Relaxed surfaces of ThCo3 (R-3m)

Miller indices refer to the conventional cell with roughly a = 4.1 Å, c = 14.4 Å. A slab's termination, or an adsorbate's site, needn't be the most stable one. Unless it was free, the lattice is the bulk crystal's, which may come from another functional.

A (10-14) slab (30 Co and 10 Th atoms), relaxed in r2SCAN:
40
Lattice="4.0516 0 0 0 13.3854 0 0 0 26.7821" pbc="T T F"
Co 2.026 2.048 8.221
Co 2.026 8.74 8.221
Th 0 0.112 8.352
Th 0 6.805 8.352
Co 0 3.236 8.499
Co 0 9.928 8.499
Co 2.026 4.454 8.907
Co 2.026 11.147 8.907
Co 0 4.792 10.212
Co 0 11.485 10.212
Th 2.026 2.422 10.862
Co 2.026 5.837 10.85
Th 2.026 9.115 10.862
Co 2.026 12.529 10.85
Co 0 0.161 11.473
Co 0 6.854 11.473
Co 2.026 0.44 12.856
Co 2.026 7.132 12.856
Co 0 1.559 13.391
Th 0 4.906 13.391
Co 0 8.252 13.391
Th 0 11.598 13.391
Co 2.026 2.679 13.926
Co 2.026 9.371 13.926
Co 0 2.957 15.309
Co 0 9.65 15.309
Th 2.026 0.696 15.92
Co 2.026 3.974 15.932
Th 2.026 7.389 15.92
Co 2.026 10.667 15.932
Co 0 5.019 16.57
Co 0 11.712 16.57
Co 2.026 5.357 17.875
Co 2.026 12.049 17.875
Co 0 6.575 18.283
Co 0 13.268 18.283
Th 0 3.006 18.43
Th 0 9.699 18.43
Co 2.026 1.071 18.561
Co 2.026 7.763 18.561

A (02-21) slab (36 Co and 12 Th atoms, net moment 0.2 μB), relaxed in r2SCAN:
48
Lattice="8.1032 0 0 -2.0258 9.643 0 0 0 26.0687" pbc="T T F"
Th 6.195 4.631 8.079
Co 6.005 7.115 8.294
Co 3.991 3.074 8.942
Co 0.037 2.645 9.051
Co 1.913 4.637 9.137
Co 3.929 5.939 9.307
Co 0.052 6.088 9.357
Th -0.093 9.118 9.617
Th 4.137 9.109 9.648
Co 2.104 2.201 9.949
Co 6.036 2.271 9.854
Co 6.054 6.6 10.487
Co 2.013 6.718 10.48
Co 4.095 1.242 10.75
Co 0.019 1.092 10.81
Th -0.008 4.107 11.381
Th 4.035 4.127 11.417
Co -0.027 6.966 11.616
Co 4.043 6.967 11.581
Co 6.074 1.603 12.141
Co 2.048 1.558 12.187
Co 2.003 6.072 12.752
Co 6.058 6.066 12.801
Th 2.021 8.798 13.033
Th 6.075 8.799 13.042
Co 0.007 1.884 13.286
Co 4.066 1.873 13.332
Co -0.006 6.352 13.944
Co 4.019 6.398 13.9
Co 2.027 0.972 14.508
Co 6.096 0.99 14.474
Th 2.031 3.811 14.686
Th 6.071 3.85 14.715
Co 1.972 6.657 15.314
Co 6.047 6.875 15.271
Co 4.055 1.23 15.61
Co 0.017 1.35 15.601
Co 3.958 5.752 16.137
Co 0.03 5.681 16.234
Th -0.102 8.489 16.436
Th 4.145 8.481 16.472
Co 6.018 1.858 16.731
Co 2.146 2.011 16.796
Co 4.163 3.314 16.962
Co 6.029 5.338 17.038
Co 2.083 4.889 17.171
Co 0.075 0.841 17.796
Th -0.14 3.329 18.001

A (0001) slab (12 Co and 4 Th atoms, net moment 0.8 μB), relaxed in r2SCAN with the first 8 atoms held:
16
Lattice="4.0516 0 0 -2.0258 3.5088 0 0 0 32.7621" pbc="T T F"
Co 0 2.339 12.596
Co 2.026 1.17 12.987
Co 0 0 13.379
Th 0 2.339 15.38
Co 2.026 1.17 17.382
Co 0 0 17.773
Co 0 2.339 18.165
Th 2.026 1.17 20.166
Co 0 0 7.824
Co 0 2.339 8.317
Co 2.026 1.17 8.571
Th 0 0 10.544
Co 0 0 22.102
Co 0 2.339 22.441
Co 2.026 1.17 23.229
Th 0 0 24.712

A (01-15) slab (30 Co and 10 Th atoms, net moment 1.2 μB), relaxed in r2SCAN:
40
Lattice="4.0516 0 0 0 15.1135 0 0 0 26.7312" pbc="T T F"
Co 0 12.007 8.799
Co 2.026 13.209 8.762
Th 0 15.093 8.834
Co 2.026 10.687 8.993
Co 0 3.249 9.087
Co 2.026 4.487 9.137
Th 2.026 7.378 9.231
Co 0 9.935 10.033
Co 2.026 2.379 10.069
Co 2.026 0.13 10.804
Co 0 1.692 10.988
Co 0 7.779 11.045
Co 2.026 9.292 11.025
Th 0 4.868 11.231
Th 2.026 12.32 11.204
Co 0 14.801 12.181
Co 2.026 7.3 12.333
Co 2.026 14.196 13.193
Th 2.026 2.06 13.281
Co 0 6.691 13.363
Th 0 9.697 13.406
Co 0 12.693 13.386
Co 2.026 5.228 13.533
Co 2.026 12.1 14.418
Co 0 4.557 14.505
Co 2.026 3.778 15.509
Th 0 14.536 15.466
Th 2.026 7.06 15.617
Co 0 2.461 15.67
Co 0 11.643 15.682
Co 2.026 10.201 15.846
Co 2.026 1.702 16.688
Co 0 9.551 16.783
Th 2.026 12.33 17.559
Co 2.026 14.587 17.574
Co 0 0.939 17.662
Th 0 4.251 17.702
Co 2.026 8.759 17.795
Co 0 7.396 17.877
Co 2.026 6.227 18.164

A (11-26) slab (42 Co and 14 Th atoms), relaxed in r2SCAN:
56
Lattice="7.0176 0 0 -2.3392 12.5412 0 0 0 25.4027" pbc="T T F"
Co 2.284 4.145 7.915
Co 4.623 10.416 7.915
Co 4.717 4.571 8.169
Co 0.038 10.842 8.169
Th 3.606 1.139 8.263
Th -1.072 7.409 8.263
Co 0.029 4.904 8.537
Co 2.368 11.175 8.537
Co 5.869 2.852 9.348
Co 1.19 9.123 9.348
Co 1.184 3.133 9.67
Co 3.557 3.382 9.746
Th 2.354 6.254 9.66
Co 3.523 9.404 9.67
Co -1.122 9.653 9.746
Th -2.325 12.525 9.66
Co 2.323 1.398 10.766
Co 4.663 7.669 10.766
Co 4.669 1.816 11.149
Th 5.875 4.981 11.122
Co -0.009 8.087 11.149
Th 1.197 11.252 11.122
Co -0.018 2.109 11.411
Co 2.321 8.38 11.411
Co 5.853 0.218 12.47
Co 1.174 6.489 12.47
Co 1.17 0.517 12.701
Th 2.339 3.653 12.701
Co 3.509 6.788 12.701
Th 4.678 9.923 12.701
Co 3.504 0.817 12.932
Co -1.174 7.088 12.932
Co 4.696 5.196 13.992
Co 0.018 11.467 13.992
Th 5.821 2.324 14.281
Co 0.009 5.489 14.253
Th 1.143 8.595 14.281
Co 2.348 11.76 14.253
Co 2.355 5.907 14.637
Co 4.694 12.178 14.637
Th 2.325 1.051 15.742
Co 1.122 3.923 15.657
Co 3.494 4.172 15.732
Th 4.664 7.322 15.742
Co 3.461 10.194 15.657
Co -1.184 10.443 15.732
Co 5.827 4.453 16.055
Co 1.149 10.724 16.055
Co 4.65 2.401 16.866
Co -0.029 8.672 16.866
Th 1.072 6.167 17.14
Th 3.411 12.437 17.14
Co -0.038 2.734 17.234
Co 2.301 9.005 17.234
Co 2.394 3.16 17.488
Co 4.733 9.431 17.488

A (11-20) slab (36 Co and 12 Th atoms), relaxed in r2SCAN:
48
Lattice="7.0176 0 0 -2.3392 9.5718 0 0 0 25.749" pbc="T T F"
Th 0 0 7.882
Co 2.325 2.153 7.854
Co 4.678 2.393 7.932
Co 0.014 2.633 7.854
Th 2.339 4.786 7.882
Co 4.665 6.939 7.854
Co 0 7.179 7.932
Co 2.353 7.419 7.854
Th 3.509 0 9.774
Co 5.84 1.837 9.845
Co 3.516 2.949 9.845
Th -1.17 4.786 9.774
Co 1.162 6.623 9.845
Co -1.162 7.735 9.845
Co 1.17 2.393 9.857
Co 3.509 7.179 9.857
Co 4.678 2.393 11.84
Co 0 7.179 11.84
Th 0 0 11.858
Co 2.338 2.028 11.865
Co 0.001 2.758 11.865
Th 2.339 4.786 11.858
Co 4.677 6.814 11.865
Co 2.341 7.544 11.865
Th 3.509 0 13.891
Co 5.847 2.028 13.884
Co 1.17 2.393 13.909
Co 3.51 2.758 13.884
Th -1.17 4.786 13.891
Co 1.168 6.814 13.884
Co 3.509 7.179 13.909
Co -1.168 7.544 13.884
Co 2.332 1.837 15.904
Co 4.678 2.393 15.892
Co 0.008 2.949 15.904
Co 4.671 6.623 15.904
Co 0 7.179 15.892
Co 2.347 7.735 15.904
Th 0 0 15.975
Th 2.339 4.786 15.975
Co 1.17 2.393 17.817
Co 3.509 7.179 17.817
Th 3.509 0 17.867
Co 5.834 2.153 17.896
Co 3.523 2.633 17.896
Th -1.17 4.786 17.867
Co 1.156 6.939 17.896
Co -1.156 7.419 17.896

A (01-15) slab (30 Co and 10 Th atoms), relaxed in r2SCAN with the first 16 atoms held:
40
Lattice="4.0516 0 0 0 15.1135 0 0 0 25.6876" pbc="T T F"
Th 2.026 2.715 11.143
Co 0 7.194 11.076
Th 0 10.272 11.143
Co 2.026 14.751 11.076
Co 2.026 5.793 11.211
Co 0 13.35 11.211
Co 0 5.136 12.254
Co 2.026 12.693 12.254
Co 2.026 4.479 13.298
Co 0 12.036 13.298
Th 0 0 13.366
Co 0 3.078 13.433
Th 2.026 7.557 13.366
Co 2.026 10.635 13.433
Co 2.026 2.421 14.477
Co 0 9.977 14.477
Co 2.026 3.472 8.56
Co 0 11.028 8.56
Co 0 2.346 8.82
Co 2.026 9.902 8.82
Co 2.026 1.011 8.988
Th 0 5.469 8.958
Co 0 8.568 8.988
Th 2.026 13.026 8.958
Co 0 0.296 10.047
Co 2.026 7.852 10.047
Th 0 4.847 15.6
Th 2.026 12.404 15.6
Co 2.026 0.382 15.707
Co 0 1.942 15.73
Co 0 7.939 15.707
Co 2.026 9.499 15.73
Co 2.026 7.331 16.687
Co 0 14.888 16.687
Th 2.026 2.29 17.551
Th 0 9.847 17.551
Co 2.026 5.272 17.687
Co 0 6.531 17.71
Co 0 12.829 17.687
Co 2.026 14.088 17.71

A (11-23) slab (36 Co and 12 Th atoms), relaxed in r2SCAN with the first 16 atoms held:
48
Lattice="7.0176 0 0 -2.3392 10.394 0 0 0 26.0332" pbc="T T F"
Co 5.848 1.054 11.541
Co 4.678 6.251 11.541
Co 1.17 1.414 11.694
Co 0 6.611 11.694
Co 3.509 1.774 11.846
Co 2.339 6.971 11.846
Th 5.848 3.618 12.626
Th 4.678 8.815 12.626
Co 2.339 0.264 13.407
Co 1.17 5.461 13.407
Co 4.678 0.624 13.559
Co 3.509 5.821 13.559
Co 0 0.985 13.712
Co -1.17 6.182 13.712
Th 2.339 2.828 14.492
Th 1.17 8.025 14.492
Co 5.846 2.889 7.95
Co 4.676 8.086 7.95
Co 1.183 3.2 8.079
Co 0.014 8.397 8.079
Co 3.545 3.415 8.286
Co 2.375 8.612 8.286
Th 6.901 0.107 8.866
Th 5.732 5.304 8.866
Co 2.336 1.928 9.67
Co 1.167 7.125 9.67
Co 4.709 2.325 9.922
Co 3.54 7.522 9.922
Co 0.05 2.603 9.969
Co -1.12 7.8 9.969
Th 2.384 4.488 10.686
Th 1.215 9.685 10.686
Co 4.647 4.614 15.261
Co 3.477 9.811 15.261
Co -0.027 5.002 15.409
Co -1.197 10.199 15.409
Co 3.459 0.363 15.673
Co 2.29 5.56 15.673
Th 5.831 1.933 16.291
Th 4.662 7.13 16.291
Co 1.072 3.732 17.092
Co 3.399 4.014 17.127
Co -0.097 8.929 17.092
Co 2.229 9.211 17.127
Co 5.816 4.401 17.366
Co 4.647 9.598 17.366
Th 2.359 1.269 17.874
Th 1.189 6.466 17.874

A (2 0 -2 11) slab (30 Co and 10 Th atoms, net moment 1.4 μB), relaxed in r2SCAN with the first 14 atoms held:
40
Lattice="4.0516 0 0 -2.0258 16.0357 0 0 0 25.9527" pbc="T T F"
Co 2.026 7.763 11.091
Co 0 8.935 11.475
Co 2.026 10.107 11.859
Th 0 5.63 11.999
Co 2.026 1.153 12.138
Co 0 2.325 12.522
Co 2.026 3.497 12.907
Th 2.026 15.056 13.046
Co 0 10.579 13.186
Co 2.026 11.751 13.57
Co 0 12.923 13.954
Th 2.026 8.445 14.093
Co 0 3.968 14.233
Co 2.026 5.14 14.617
Th 2.026 15.64 8.014
Co 0 11.531 8.36
Co 2.026 12.626 8.561
Co 0 14.003 8.674
Th 2.026 9.541 8.923
Co 0 4.896 9.331
Co 2.026 6.068 9.506
Co 0 7.306 9.772
Th 2.026 2.914 9.954
Co 2.026 14.312 10.205
Co 0 15.581 10.462
Co 0 0.819 10.654
Th 0 12.207 10.953
Th 2.026 1.781 15.144
Co 0 6.24 15.113
Co 2.026 13.382 15.278
Co 0 14.529 15.647
Th 0 11.165 16.149
Co 2.026 15.623 16.149
Co 2.026 6.776 16.349
Co 0 8.041 16.567
Co 2.026 9.253 16.645
Th 0 4.57 17.254
Co 2.026 0.184 17.354
Co 0 1.51 17.472
Co 2.026 2.651 17.724

A (1 0 -1 10) slab (48 Co and 16 Th atoms, net moment 3.1 μB), relaxed in r2SCAN with the first 24 atoms held:
64
Lattice="4.0516 0 0 0 25.2746 0 0 0 28.989" pbc="T T F"
Co 2.026 2.193 13.125
Co 2.026 14.83 13.125
Co 0 3.424 13.206
Th 2.026 9.742 13.206
Co 0 16.061 13.206
Th 2.026 22.38 13.206
Co 2.026 4.654 13.287
Co 2.026 17.292 13.287
Th 0 0.352 14.535
Co 0 5.44 14.454
Co 2.026 6.671 14.535
Th 0 12.99 14.535
Co 0 18.078 14.454
Co 2.026 19.308 14.535
Co 0 7.902 14.616
Co 0 20.539 14.616
Co 2.026 8.688 15.783
Co 2.026 21.325 15.783
Th 2.026 3.6 15.864
Co 0 9.919 15.864
Co 2.026 11.149 15.944
Th 2.026 16.237 15.864
Co 0 22.556 15.864
Co 2.026 23.787 15.944
Co 2.026 4.332 8.032
Co 0 3.005 8.174
Co 2.026 1.848 8.258
Co 0 5.179 9.086
Th 0 0.09 9.166
Co 2.026 6.343 9.305
Co 0 7.603 9.324
Co 2.026 8.38 10.473
Th 2.026 3.315 10.554
Co 2.026 23.445 10.587
Co 0 9.548 10.7
Co 2.026 10.809 10.686
Co 0 22.167 10.7
Co 2.026 20.975 10.957
Co 0 24.273 11.653
Co 2.026 0.212 11.801
Th 0 6.545 11.827
Co 0 11.589 11.839
Th 0 19.26 11.895
Co 0 1.394 12
Co 2.026 12.762 12.05
Co 0 14.021 11.979
Co 2.026 0.585 16.997
Co 0 1.791 16.952
Th 0 6.921 16.966
Co 2.026 13.185 17.128
Co 0 24.587 17.096
Co 0 14.361 17.248
Th 0 19.515 17.175
Co 0 11.801 17.424
Th 2.026 10.255 18.37
Co 0 16.399 18.429
Co 2.026 17.59 18.456
Th 2.026 22.592 18.475
Co 2.026 15.025 18.73
Co 0 20.796 19.501
Co 2.026 19.66 19.58
Th 0 13.474 19.711
Co 0 18.317 19.828
Th 2.026 16.829 20.905

A (11-29) slab (54 Co and 18 Th atoms, net moment 0.3 μB), relaxed in r2SCAN:
72
Lattice="7.0176 0 0 -2.3392 15.4713 0 0 0 26.9" pbc="T T F"
Co -1.263 12.587 8.433
Th 4.638 15.438 8.491
Co -0.07 5.268 8.56
Th -0.899 7.312 8.646
Co 5.747 3.057 8.839
Co 4.696 10.51 8.775
Co 3.535 12.977 8.789
Co 1.133 3.277 9.242
Co 0.098 10.86 9.181
Co 2.416 11.003 9.425
Co 3.479 3.35 9.553
Th 1.078 13.832 9.561
Th 2.409 6.011 9.795
Co 2.267 1.275 9.93
Co 1.23 8.927 10.037
Co 4.661 1.46 10.259
Co 3.556 9.118 10.33
Co -1.104 9.309 10.417
Co -0.035 1.72 10.472
Co 3.421 14.915 10.876
Th 4.756 12.202 11.007
Th 5.813 4.555 11.053
Co 4.678 7.236 11.118
Co -1.246 15.36 11.476
Co -0.001 7.599 11.627
Co 3.457 0.079 11.728
Co 2.328 7.81 11.878
Th 1.208 10.711 12.149
Th 2.36 2.955 12.151
Co -0.011 13.622 12.537
Co 1.202 5.823 12.637
Co 2.354 13.803 12.736
Co 3.546 6.019 12.869
Co 4.669 14.065 13.096
Co 5.876 6.306 13.226
Th 5.841 1.297 13.343
Th 4.694 9.048 13.424
Co 3.492 11.951 13.731
Co 4.679 4.126 13.8
Co -1.177 12.189 14.042
Co -0.001 4.409 14.11
Co 1.155 12.471 14.3
Co 2.341 4.624 14.36
Th 1.111 7.51 14.815
Th -0.026 15.261 14.782
Co -0.044 10.311 14.913
Co 1.169 2.578 15.037
Co 2.286 10.612 15.258
Co 3.496 2.818 15.371
Co 5.858 2.971 15.587
Co 4.627 10.854 15.593
Th 3.55 13.688 15.874
Th 4.665 5.952 15.952
Co 4.736 1.05 16.437
Co 3.483 8.883 16.425
Co 0.061 1.255 16.65
Co -1.186 9.113 16.595
Co 1.133 9.32 16.898
Co 2.437 1.46 17.022
Th 0.02 12.152 17.044
Th 1.183 4.307 17.249
Co -1.132 14.834 17.394
Co -0.099 7.237 17.556
Co 1.226 14.904 17.641
Co 2.239 7.364 17.718
Co 4.61 7.712 18.117
Co 3.572 15.202 18.083
Th 4.656 2.959 18.334
Th 3.239 10.816 18.262
Co 5.766 5.379 18.418
Co 3.445 5.513 18.398
Co 2.589 12.913 18.363

A (10-17) slab (36 Co and 12 Th atoms, net moment 3.5 μB), relaxed in r2SCAN:
48
Lattice="4.0516 0 0 0 18.9668 0 0 0 26.2445" pbc="T T F"
Th 2.026 3.054 8.075
Co 2.026 8.437 8.762
Co 0 1.524 8.945
Co 0 18.017 8.857
Co 2.026 0.154 8.973
Co 0 9.54 8.978
Co 2.026 10.88 8.957
Th 0 6.482 9.564
Th 2.026 16.13 9.56
Co 0 11.581 10.127
Co 2.026 1.991 10.454
Co 0 3.267 10.544
Co 2.026 4.572 10.496
Co 2.026 12.718 10.466
Co 0 13.939 10.689
Th 2.026 9.512 11.309
Th 0 18.944 11.394
Co 2.026 14.601 11.825
Co 0 5.108 11.953
Co 2.026 6.255 12.192
Co 0 15.774 12.195
Co 2.026 16.934 12.466
Co 0 7.455 12.552
Th 0 12.457 13.089
Th 2.026 3.085 13.155
Co 2.026 8.087 13.693
Co 0 17.575 13.778
Co 2.026 18.734 14.05
Co 0 9.287 14.053
Co 2.026 10.434 14.291
Co 0 0.941 14.42
Th 0 6.03 14.936
Th 2.026 15.565 14.85
Co 2.026 1.603 15.556
Co 0 10.97 15.749
Co 2.026 12.275 15.7
Co 0 2.824 15.779
Co 0 13.551 15.791
Co 2.026 3.961 16.117
Th 2.026 9.06 16.68
Th 0 18.379 16.685
Co 0 4.662 17.287
Co 2.026 6.002 17.267
Co 2.026 14.018 17.3
Co 0 15.388 17.271
Co 2.026 16.492 17.387
Co 0 7.105 17.483
Th 0 12.488 18.169
